Relaxed structures from a DFT study of cyclo[C(CHC)CHCHCHCH] adsorbed on Ru(10-11)

They can include metastable forms and reference structures, such as a clean host or a free molecule. Learned potentials proposed many of the starting structures, and made any amorphous part.

A slab (C7H5Ru56), relaxed in rev-vdW-DF2 with the first 28 atoms held:
68
Lattice="9.7555 0 0 -4.8777 9.4871 0 0 0 22.5" pbc="T T F"
Ru 3.493 0 6
Ru 8.371 1.355 6
Ru 3.493 2.711 6
Ru -1.385 4.066 6
Ru 3.493 5.421 6
Ru -1.385 6.777 6
Ru 3.493 8.132 6
Ru 0.866 0 6.343
Ru 5.743 1.355 6.343
Ru 0.866 2.711 6.343
Ru 5.744 4.066 6.343
Ru 0.866 5.421 6.343
Ru 5.744 6.777 6.343
Ru 0.866 8.132 6.343
Ru 7.241 0 8.058
Ru 2.363 1.355 8.058
Ru 7.241 2.711 8.058
Ru 2.363 4.066 8.058
Ru -2.515 5.421 8.058
Ru 2.363 6.777 8.058
Ru -2.515 8.132 8.058
Ru 4.614 0 8.401
Ru -0.264 1.355 8.401
Ru 4.614 2.711 8.401
Ru -0.264 4.066 8.401
Ru 4.614 5.421 8.401
Ru -0.264 6.777 8.401
Ru 4.614 8.132 8.401
Ru 1.204 0.014 10.143
Ru 6.097 1.359 10.144
Ru 1.206 2.723 10.122
Ru 1.223 5.42 10.127
Ru 6.111 4.069 10.154
Ru 6.106 6.786 10.173
Ru 1.208 8.133 10.152
Ru 8.341 0.007 10.485
Ru 3.474 1.375 10.489
Ru 8.331 2.708 10.481
Ru 3.504 4.093 10.465
Ru -1.417 5.43 10.474
Ru 3.493 6.769 10.504
Ru -1.414 8.15 10.484
Ru 0.094 1.371 12.147
Ru 0.127 4.061 12.113
Ru 0.147 6.767 12.127
Ru 4.985 8.178 12.137
Ru 0.12 9.472 12.145
Ru 4.994 2.732 12.214
Ru 5.024 5.471 12.231
Ru 2.324 0.047 12.406
Ru 7.223 1.315 12.435
Ru 2.303 2.665 12.445
Ru 2.327 8.13 12.419
Ru 7.335 4.071 12.498
Ru 2.35 5.431 12.471
Ru -2.455 6.845 12.509
C 3.619 3.952 13.312
C 4.624 3.544 14.258
C 5.344 5.978 14.395
C 5.655 4.563 14.451
C 7.082 4.396 14.629
C -3.148 6.71 14.571
C -2.1 5.732 14.655
H 4.383 6.364 14.736
H 4.5 2.72 14.971
H -1.078 5.94 14.968
H -3.091 7.698 15.028
H 7.549 3.519 15.084

A slab (C7H5Ru56), relaxed in rev-vdW-DF2 with the first 28 atoms held:
68
Lattice="9.7555 0 0 -4.8777 9.4871 0 0 0 22.5" pbc="T T F"
Ru 3.493 0 6
Ru 8.371 1.355 6
Ru 3.493 2.711 6
Ru -1.385 4.066 6
Ru 3.493 5.421 6
Ru -1.385 6.777 6
Ru 3.493 8.132 6
Ru 0.866 0 6.343
Ru 5.743 1.355 6.343
Ru 0.866 2.711 6.343
Ru 5.744 4.066 6.343
Ru 0.866 5.421 6.343
Ru 5.744 6.777 6.343
Ru 0.866 8.132 6.343
Ru 7.241 0 8.058
Ru 2.363 1.355 8.058
Ru 7.241 2.711 8.058
Ru 2.363 4.066 8.058
Ru -2.515 5.421 8.058
Ru 2.363 6.777 8.058
Ru -2.515 8.132 8.058
Ru 4.614 0 8.401
Ru -0.264 1.355 8.401
Ru 4.614 2.711 8.401
Ru -0.264 4.066 8.401
Ru 4.614 5.421 8.401
Ru -0.264 6.777 8.401
Ru 4.614 8.132 8.401
Ru 1.214 0.006 10.125
Ru 1.195 2.714 10.094
Ru 1.228 5.416 10.122
Ru 6.083 6.783 10.141
Ru 1.23 8.133 10.14
Ru 6.098 1.364 10.152
Ru 6.092 4.067 10.171
Ru 8.333 0.015 10.472
Ru 3.477 1.381 10.519
Ru 8.35 2.726 10.478
Ru 3.468 4.043 10.51
Ru -1.417 5.438 10.483
Ru 3.47 6.774 10.48
Ru -1.412 8.154 10.461
Ru 0.124 1.375 12.123
Ru 0.15 4.064 12.121
Ru 5.027 5.455 12.147
Ru 5.007 8.145 12.126
Ru 0.12 6.767 12.163
Ru 0.121 9.46 12.219
Ru 5.056 2.752 12.285
Ru 7.29 1.355 12.441
Ru 7.28 4.118 12.426
Ru 2.323 5.449 12.408
Ru 2.404 8.118 12.425
Ru 2.337 2.726 12.527
Ru -2.503 6.769 12.51
Ru -2.567 9.47 12.483
C -1.117 8.089 13.358
C 4.352 0.774 14.264
C 2.967 1.309 14.302
C -0.256 8.838 14.254
C 5.277 1.904 14.395
C 3.073 2.759 14.516
C 4.498 3.105 14.487
H 2.199 0.742 14.846
H 6.305 1.808 14.766
H 4.882 4.049 14.872
H 0.542 8.39 14.855
H 2.362 3.312 15.136

A slab (C7H5Ru56), relaxed in rev-vdW-DF2 with the first 28 atoms held:
68
Lattice="9.7555 0 0 -4.8777 9.4871 0 0 0 22.5" pbc="T T F"
Ru 3.493 0 6
Ru 8.371 1.355 6
Ru 3.493 2.711 6
Ru -1.385 4.066 6
Ru 3.493 5.421 6
Ru -1.385 6.777 6
Ru 3.493 8.132 6
Ru 0.866 0 6.343
Ru 5.743 1.355 6.343
Ru 0.866 2.711 6.343
Ru 5.744 4.066 6.343
Ru 0.866 5.421 6.343
Ru 5.744 6.777 6.343
Ru 0.866 8.132 6.343
Ru 7.241 0 8.058
Ru 2.363 1.355 8.058
Ru 7.241 2.711 8.058
Ru 2.363 4.066 8.058
Ru -2.515 5.421 8.058
Ru 2.363 6.777 8.058
Ru -2.515 8.132 8.058
Ru 4.614 0 8.401
Ru -0.264 1.355 8.401
Ru 4.614 2.711 8.401
Ru -0.264 4.066 8.401
Ru 4.614 5.421 8.401
Ru -0.264 6.777 8.401
Ru 4.614 8.132 8.401
Ru 1.212 0.002 10.119
Ru 1.211 2.712 10.135
Ru 1.215 5.426 10.142
Ru 6.09 6.785 10.14
Ru 1.228 8.135 10.147
Ru 6.102 1.367 10.171
Ru 6.097 4.079 10.156
Ru 8.338 0.013 10.472
Ru 3.494 1.355 10.493
Ru 8.334 2.741 10.47
Ru 3.49 4.046 10.496
Ru -1.424 5.429 10.513
Ru 3.474 6.779 10.479
Ru -1.409 8.128 10.452
Ru 0.099 1.361 12.139
Ru 0.139 4.059 12.132
Ru 5.002 5.468 12.142
Ru 5 8.138 12.124
Ru 4.98 2.737 12.24
Ru 0.138 6.753 12.166
Ru 0.136 9.457 12.192
Ru 2.294 0.036 12.448
Ru 2.294 2.702 12.405
Ru 7.243 4.108 12.433
Ru 2.342 5.408 12.42
Ru 2.421 8.078 12.415
Ru 7.284 1.334 12.547
Ru -2.49 6.782 12.519
C -1.262 8.247 13.377
C 4.469 1.805 14.25
C 5.181 0.515 14.331
C -0.2 8.643 14.262
C 5.436 2.867 14.399
C 6.612 0.83 14.574
H 3.42 1.885 14.556
C 6.771 2.258 14.577
H 5.182 3.842 14.817
H 0.411 7.873 14.758
H 7.292 0.13 15.065
H 7.596 2.776 15.066

A slab (C7H5Ru56), relaxed in rev-vdW-DF2 with the first 28 atoms held:
68
Lattice="9.7555 0 0 -4.8777 9.4871 0 0 0 22.5" pbc="T T F"
Ru 3.493 0 6
Ru 8.371 1.355 6
Ru 3.493 2.711 6
Ru -1.385 4.066 6
Ru 3.493 5.421 6
Ru -1.385 6.777 6
Ru 3.493 8.132 6
Ru 0.866 0 6.343
Ru 5.743 1.355 6.343
Ru 0.866 2.711 6.343
Ru 5.744 4.066 6.343
Ru 0.866 5.421 6.343
Ru 5.744 6.777 6.343
Ru 0.866 8.132 6.343
Ru 7.241 0 8.058
Ru 2.363 1.355 8.058
Ru 7.241 2.711 8.058
Ru 2.363 4.066 8.058
Ru -2.515 5.421 8.058
Ru 2.363 6.777 8.058
Ru -2.515 8.132 8.058
Ru 4.614 0 8.401
Ru -0.264 1.355 8.401
Ru 4.614 2.711 8.401
Ru -0.264 4.066 8.401
Ru 4.614 5.421 8.401
Ru -0.264 6.777 8.401
Ru 4.614 8.132 8.401
Ru 1.222 2.712 10.148
Ru 6.099 4.071 10.146
Ru 1.234 5.435 10.15
Ru 6.088 6.795 10.115
Ru -3.666 9.482 10.112
Ru 6.126 1.369 10.178
Ru 1.24 8.125 10.181
Ru -1.387 2.753 10.432
Ru 3.495 6.746 10.429
Ru 8.351 0.003 10.469
Ru 3.481 1.337 10.498
Ru 3.47 4.067 10.48
Ru -1.397 5.448 10.487
Ru -1.394 8.143 10.534
Ru 0.162 1.365 12.124
Ru 4.989 2.748 12.139
Ru 0.136 4.048 12.13
Ru 5.01 5.431 12.129
Ru 4.979 8.128 12.118
Ru 5 0.037 12.225
Ru 0.096 6.776 12.212
Ru 2.348 2.734 12.421
Ru 7.221 4.038 12.408
Ru 2.373 5.426 12.42
Ru 2.338 0.027 12.517
Ru 7.305 1.412 12.506
Ru -2.575 6.741 12.52
Ru 2.422 8.123 12.52
C 6.524 0.028 13.723
C -0.273 7.16 14.317
C 5.28 0.174 14.403
C -0.567 8.605 14.367
C -1.565 6.488 14.529
C -2.01 8.802 14.522
C -2.601 7.465 14.649
H 0.63 6.802 14.824
H 5.012 1.118 14.891
H -1.634 5.462 14.889
H 2.479 0.177 15.08
H -3.581 7.283 15.089

A slab (C7H5Ru56), relaxed in rev-vdW-DF2 with the first 28 atoms held:
68
Lattice="9.7555 0 0 -4.8777 9.4871 0 0 0 22.5" pbc="T T F"
Ru 3.493 0 6
Ru 8.371 1.355 6
Ru 3.493 2.711 6
Ru -1.385 4.066 6
Ru 3.493 5.421 6
Ru -1.385 6.777 6
Ru 3.493 8.132 6
Ru 0.866 0 6.343
Ru 5.743 1.355 6.343
Ru 0.866 2.711 6.343
Ru 5.744 4.066 6.343
Ru 0.866 5.421 6.343
Ru 5.744 6.777 6.343
Ru 0.866 8.132 6.343
Ru 7.241 0 8.058
Ru 2.363 1.355 8.058
Ru 7.241 2.711 8.058
Ru 2.363 4.066 8.058
Ru -2.515 5.421 8.058
Ru 2.363 6.777 8.058
Ru -2.515 8.132 8.058
Ru 4.614 0 8.401
Ru -0.264 1.355 8.401
Ru 4.614 2.711 8.401
Ru -0.264 4.066 8.401
Ru 4.614 5.421 8.401
Ru -0.264 6.777 8.401
Ru 4.614 8.132 8.401
Ru 1.21 0.018 10.115
Ru 1.212 2.705 10.114
Ru 1.222 5.422 10.149
Ru 6.099 6.781 10.146
Ru 6.117 1.348 10.181
Ru 6.126 4.079 10.178
Ru 1.234 8.146 10.15
Ru -1.387 5.463 10.431
Ru 3.495 9.456 10.429
Ru 3.483 1.366 10.534
Ru 8.351 2.713 10.469
Ru 3.481 4.047 10.498
Ru 3.47 6.777 10.48
Ru -1.397 8.158 10.486
Ru 0.1 1.351 12.119
Ru 0.161 4.075 12.125
Ru 4.988 5.458 12.139
Ru 0.137 6.758 12.13
Ru 5.009 8.141 12.129
Ru 4.998 2.747 12.224
Ru 0.097 9.485 12.21
Ru 2.347 5.444 12.421
Ru -2.535 6.747 12.408
Ru 2.374 8.136 12.421
Ru 7.299 1.347 12.519
Ru 2.335 2.737 12.518
Ru 7.303 4.121 12.507
Ru -2.575 9.45 12.518
C 6.521 2.738 13.723
C 4.614 0.375 14.316
C 4.311 1.817 14.365
C 5.275 2.879 14.402
C 2.866 2.005 14.518
C -1.55 9.182 14.525
C 2.284 0.664 14.647
H 5.52 0.021 14.822
H 5.001 3.82 14.892
H -1.615 8.153 14.88
H 1.308 0.475 15.092
H 2.472 2.863 15.079
